Relaxed structures: Fm-3m ThN(100) on Pnma SrSnO3(010)

5 cells of ThN(100) on 2 of SrSnO3(010), with [031] along [101]; the film is strained by −0.9% and −0.9% in the plane and +0.9% along its normal. The learned potential PET-MAD placed the film on the substrate, for up to three pairs of terminations. DFT then relaxed up to 6 Å on each side of the interface, with the rest of the substrate held and the rest of the film rigid, and the same atoms of each slab alone.

The interface (25 N, 60 O, 20 Sn, 20 Sr and 25 Th atoms), relaxed in r2SCAN+rVV10:
150
Lattice="5.7181 5.7189 0 -5.7181 5.7189 0 0 0 46.08" pbc="T T F"
O 2.564 2.946 7.109
O -5.422 5.806 7.108
O 0.296 5.806 7.108
O 2.564 8.664 7.109
Sr 0.093 2.667 7.284
Sr -2.945 5.524 7.284
Sr 2.773 5.524 7.284
Sr 0.093 8.386 7.284
O -1.177 4.031 8.905
O -1.682 6.889 8.908
O 4.036 6.889 8.908
O -1.177 9.75 8.905
Sn -0.009 5.705 9.121
Sn -2.849 8.565 9.122
Sn 2.87 8.565 9.122
Sn -0.009 11.425 9.121
O 1.186 1.665 9.401
O -4.045 4.523 9.399
O 1.673 4.523 9.399
O 1.186 7.384 9.401
O -2.487 2.777 11.151
Sr 0.024 3.024 11.178
O -0.372 5.635 11.15
O 5.347 5.635 11.15
Sr -2.881 5.88 11.179
Sr 2.837 5.88 11.179
O -2.487 8.496 11.151
Sr 0.024 8.742 11.178
O 1.242 1.615 12.89
O -4.101 4.475 12.89
O 1.617 4.475 12.89
O 1.242 7.334 12.89
Sn 0 0 13.172
Sn -2.859 2.859 13.172
Sn 2.859 2.86 13.172
Sn 0 5.719 13.172
O -1.242 4.103 13.455
O -1.617 6.963 13.455
O 4.101 6.963 13.455
O -1.242 9.822 13.455
Sr -0.029 2.712 15.193
O 2.479 2.93 15.193
Sr -2.83 5.571 15.193
Sr 2.888 5.571 15.193
O -5.338 5.79 15.193
O 0.38 5.79 15.193
Sr -0.029 8.431 15.193
O 2.479 8.649 15.193
O -1.242 4.103 16.931
O -1.617 6.963 16.931
O 4.101 6.963 16.931
O -1.242 9.822 16.931
Sn 0 0 17.213
Sn -2.859 2.859 17.213
Sn 2.859 2.86 17.213
Sn 0 5.719 17.213
O 1.242 1.615 17.495
O -4.101 4.475 17.495
O 1.617 4.475 17.495
O 1.242 7.334 17.495
O -2.479 2.789 19.233
Sr 0.029 3.007 19.233
O -0.38 5.648 19.233
O 5.338 5.648 19.233
Sr -2.888 5.867 19.233
Sr 2.83 5.867 19.233
O -2.479 8.508 19.233
Sr 0.029 8.726 19.233
O -4.117 4.474 20.999
O 1.58 4.452 20.974
O 1.263 7.309 20.956
O 1.27 1.607 21.142
Sn -0.016 5.732 21.247
Sn 2.865 2.893 21.278
Sn -5.713 5.716 21.278
Sn 2.842 8.577 21.262
O -1.289 4.139 21.52
O -1.596 7.02 21.54
O 4.166 7.016 21.519
O -1.272 9.876 21.555
Sr -0.008 2.771 23.149
Sr 2.823 5.682 23.101
Sr -2.849 5.565 23.157
Sr -0.068 8.466 23.198
O 0.426 5.798 23.288
O 2.321 8.514 23.318
O 2.514 3.193 23.468
O -5.276 5.552 23.514
O -1.449 4.146 24.561
O 4.185 6.96 24.598
O -1.527 7.118 24.663
Sn -2.695 2.752 25.313
Sn -0.244 5.627 25.262
Sn -0.105 0.149 25.492
Sn -2.707 8.533 25.483
O -1.239 10.015 26.061
O -4.143 5.243 26.458
O 0.03 1.716 26.781
O 0.342 7.646 27.02
O 1.853 5.155 27.248
Th 1.18 9.266 28.104
Th -3.654 6.877 28.306
Th 0.142 5.93 28.394
Th 3.419 4.522 28.486
Th -1.188 2.385 28.582
N -2.346 4.622 28.847
N -1.586 8.001 28.967
N -0.073 11.338 28.991
N 1.018 3.174 29.061
N 2.323 7.244 29.051
N -1.209 2.362 31.214
Th -2.354 4.644 31.249
N 3.391 4.609 31.198
N -0.067 5.788 31.164
Th 1.086 3.499 31.32
Th 5.645 5.744 31.311
Th 2.216 6.923 31.311
Th -1.226 8.035 31.264
N -3.503 6.866 31.367
N 1.076 9.226 31.435
Th -1.213 2.336 33.92
N 1.074 3.48 33.92
N -2.356 4.623 33.92
Th 3.362 4.623 33.92
Th -0.069 5.767 33.92
N 5.649 5.767 33.92
Th -3.5 6.911 33.92
N 2.218 6.911 33.92
N -1.213 8.055 33.92
Th 1.074 9.199 33.92
Th 1.077 3.479 36.438
Th -2.354 4.623 36.438
Th 5.652 5.766 36.438
Th 2.221 6.91 36.438
Th -1.21 8.054 36.438
N -1.21 2.337 36.58
N 3.365 4.625 36.58
N -0.066 5.768 36.58
N -3.497 6.912 36.58
N 1.077 9.2 36.58
N 1.079 3.483 38.901
N -2.352 4.627 38.901
N 5.654 5.771 38.901
N 2.223 6.914 38.901
N -1.208 8.058 38.901
Th -1.209 2.336 38.976
Th 3.365 4.624 38.976
Th -0.065 5.767 38.976
Th -3.496 6.911 38.976
Th 1.078 9.199 38.976

The strained slab of Fm-3m ThN(100) alone (25 N and 25 Th atoms), relaxed in r2SCAN+rVV10:
50
Lattice="5.7181 5.7189 0 -5.7181 5.7189 0 0 0 24" pbc="T T F"
N 1.038 3.461 6.833
N -2.393 4.605 6.833
N 5.613 5.748 6.833
N 2.182 6.892 6.833
N -1.249 8.036 6.833
Th -1.249 2.317 6.891
Th 3.325 4.605 6.891
Th -0.105 5.748 6.891
Th -3.536 6.892 6.891
Th 1.038 9.18 6.891
N -1.249 2.317 9.376
Th 1.038 3.461 9.434
Th -2.393 4.604 9.434
N 3.326 4.604 9.376
N -0.105 5.748 9.376
Th 5.613 5.748 9.434
N -3.536 6.892 9.376
Th 2.182 6.892 9.434
Th -1.249 8.036 9.434
N 1.038 9.18 9.376
Th -1.249 2.317 12
N 1.039 3.461 12
N -2.392 4.604 12
Th 3.326 4.604 12
Th -0.105 5.748 12
N 5.613 5.748 12
Th -3.536 6.892 12
N 2.182 6.892 12
N -1.249 8.036 12
Th 1.039 9.18 12
Th 1.041 3.46 14.518
Th -2.39 4.604 14.518
Th 5.616 5.747 14.518
Th 2.185 6.891 14.518
Th -1.246 8.035 14.518
N -1.246 2.318 14.66
N 3.329 4.605 14.66
N -0.102 5.749 14.66
N -3.533 6.893 14.66
N 1.042 9.181 14.66
N 1.044 3.464 16.981
N -2.387 4.608 16.981
N 5.618 5.752 16.981
N 2.187 6.895 16.981
N -1.244 8.039 16.981
Th -1.245 2.317 17.056
Th 3.33 4.604 17.056
Th -0.101 5.748 17.056
Th -3.532 6.892 17.056
Th 1.042 9.18 17.056
